Relaxed point defects in Mo6GaNi3N2 (R32)

Each is one defect in a periodic cell, named by the atoms that it adds and removes. Nearby atoms may have rearranged, and its site needn't be the most stable one. Unless it was free, the lattice is the bulk crystal's, which may come from another functional.

One N vacancy (Ga4Mo24N7Ni12), relaxed in r2SCAN:
47
Lattice="4.6916 8.1262 0 4.6916 -8.1262 0 4.6916 2.7087 -7.7427" pbc="T T T"
Mo 8.629 2.7 -7.738
Ga 9.409 5.415 -7.42
Ni 11.078 3.675 -6.98
Ni 7.058 4.814 -6.987
Ni 10.013 7.76 -6.987
Mo 9.014 -3.841 -6.447
Mo 12.896 1.615 -6.448
Mo 6.241 2.249 -6.444
N 8.201 -2.039 -5.848
Mo 10.215 -1.438 -5.804
Mo 7.711 0 -5.807
Mo 10.215 1.438 -5.81
N 8.201 2.039 -5.766
N 7.05 8.126 -5.807
Mo 6.241 -2.249 -5.17
Mo 9.014 3.841 -5.167
Mo 8.204 6.511 -5.166
Ni 7.058 -4.814 -4.627
Ni 5.321 0.366 -4.627
Ni 6.386 4.451 -4.634
Ga 4.717 2.712 -4.194
Mo 8.629 -2.7 -3.876
Mo 2.732 0.712 -3.864
N 9.36 5.393 -3.851
Mo 7.366 2.029 -3.785
Ga 9.38 0.002 -3.536
Ni 7.04 -0.63 -3.129
Ni 10.043 2.332 -3.118
Ni 6.405 6.424 -3.125
Mo 6.235 -3.187 -2.571
Mo 4.347 -1.127 -2.559
Mo 8.173 4.198 -2.507
N 3.529 0.675 -1.932
Mo 5.596 1.287 -1.928
Mo 3.06 2.709 -1.936
Mo 5.596 4.13 -1.944
N 3.529 4.742 -1.939
Mo 8.173 1.219 -1.364
Mo 1.543 0.478 -1.3
Mo 4.347 6.544 -1.312
Ni 5.352 -5.041 -0.754
Ni 2.348 -2.079 -0.743
Ni 6.405 -1.006 -0.747
Ga 4.688 -2.711 -0.336
Mo 7.366 3.388 -0.086
N 9.36 0.024 -0.02
Mo 2.732 4.706 -0.007
